Relaxed structures: Cmcm NiB(010) on P42/mnm MnO2(100)

3 cells of NiB(010) on 2 of MnO2(100), with [100] along [001]; the film is strained by −1.3% and −1.6% in the plane and +1.4% along its normal. The learned potential PET-MAD placed the film on the substrate, for up to three pairs of terminations. DFT then relaxed up to 6 Å on each side of the interface, with the rest of the substrate held and the rest of the film rigid, and the same atoms of each slab alone.

The interface (18 B, 20 Mn, 18 Ni and 40 O atoms), relaxed in r2SCAN+rVV10:
96
Lattice="2.8625 0 0 0 8.7615 0 0 0 48" pbc="T T F"
O 2.86 2.79 7.396
O 2.86 7.171 7.396
Mn 1.429 2.264 8.37
Mn 1.429 6.645 8.37
O 0.002 1.186 9.141
O 0.002 5.567 9.141
O 1.431 3.455 9.765
O 1.431 7.836 9.765
Mn 0 4.377 10.577
Mn 0 8.758 10.577
O 1.432 0.852 11.424
O 1.432 5.233 11.424
O 0 3.041 11.935
O 0 7.422 11.935
Mn 1.431 2.19 12.79
Mn 1.431 6.571 12.79
O 0 1.333 13.647
O 0 5.714 13.647
O 1.431 3.524 14.124
O 1.431 7.905 14.124
Mn 0 0 14.98
Mn 0 4.381 14.98
O 1.431 0.857 15.837
O 1.431 5.238 15.837
O 0 3.047 16.314
O 0 7.428 16.314
Mn 1.431 2.19 17.171
Mn 1.431 6.571 17.171
O 0 1.333 18.028
O 0 5.714 18.028
O 1.431 3.524 18.504
O 1.431 7.905 18.504
Mn 0 0 19.361
Mn 0 4.381 19.361
O 1.431 0.857 20.218
O 1.431 5.238 20.218
O 0 3.047 20.695
O 0 7.428 20.695
Mn 1.431 2.19 21.552
Mn 1.431 6.571 21.552
O 0 1.333 22.408
O 0 5.714 22.408
O 1.431 3.524 22.885
O 1.431 7.905 22.885
Mn 0 0 23.742
Mn 0 4.381 23.742
O 1.431 0.872 24.609
O 1.431 5.25 24.57
O 0 7.445 25.103
O 0 3.088 25.152
Mn 1.432 6.556 25.915
Mn 1.431 2.189 25.981
O 0 5.661 26.745
O 0 1.324 26.832
O 1.432 7.739 27.352
O 1.432 3.412 27.475
Mn 0.001 4.441 28.14
Mn 0 8.677 28.125
O 1.432 0.456 29.239
O 1.432 5.16 29.16
Ni 1.433 5.632 31.008
Ni 1.433 8.624 31.047
Ni 1.433 2.732 31.24
B 0.002 7.127 31.593
B 0.002 1.284 31.696
B 0.002 4.199 31.656
B 0.002 5.671 32.595
B 0.002 8.573 32.624
B 0.002 2.75 32.686
Ni 1.433 7.121 33.22
Ni 1.433 1.267 33.3
Ni 1.433 4.236 33.282
Ni 0.002 2.752 34.787
Ni 0.002 5.685 34.766
Ni 0.002 8.567 34.77
B 1.433 7.128 35.34
B 1.433 1.281 35.358
B 1.433 4.216 35.352
B 1.433 2.748 36.372
B 1.433 5.669 36.372
B 1.433 8.589 36.372
Ni 0 1.288 36.941
Ni 0 4.209 36.941
Ni 0 7.13 36.941
Ni 1.432 2.749 38.443
Ni 1.432 5.669 38.443
Ni 1.432 8.59 38.443
B 0.003 1.289 39.056
B 0.003 4.21 39.056
B 0.003 7.13 39.056
B 0.003 2.749 40.101
B 0.003 5.67 40.101
B 0.003 8.59 40.101
Ni 1.435 1.29 40.527
Ni 1.435 4.21 40.527
Ni 1.435 7.131 40.527

The strained slab of Cmcm NiB(010) alone (18 B and 18 Ni atoms), relaxed in r2SCAN+rVV10:
36
Lattice="2.8625 0 0 0 8.7615 0 0 0 22.4" pbc="T T F"
Ni 1.433 2.751 6.526
Ni 1.433 5.671 6.526
Ni 1.433 8.592 6.526
B 0.003 1.291 6.946
B 0.003 4.211 6.946
B 0.003 7.132 6.946
B 0.002 2.751 7.988
B 0.002 5.671 7.988
B 0.002 8.592 7.988
Ni 1.434 1.29 8.621
Ni 1.434 4.211 8.621
Ni 1.434 7.131 8.621
Ni 0.003 2.75 10.111
Ni 0.003 5.671 10.111
Ni 0.003 8.591 10.111
B 1.434 1.29 10.687
B 1.434 4.21 10.687
B 1.434 7.131 10.687
B 1.434 2.75 11.707
B 1.434 5.671 11.707
B 1.434 8.591 11.707
Ni 0.001 1.29 12.276
Ni 0.001 4.211 12.276
Ni 0.001 7.131 12.276
Ni 1.433 2.751 13.777
Ni 1.433 5.671 13.777
Ni 1.433 8.592 13.777
B 0.004 1.291 14.391
B 0.004 4.212 14.391
B 0.004 7.132 14.391
B 0.004 2.751 15.436
B 0.004 5.672 15.436
B 0.004 8.592 15.436
Ni 1.436 1.292 15.862
Ni 1.436 4.212 15.862
Ni 1.436 7.133 15.862
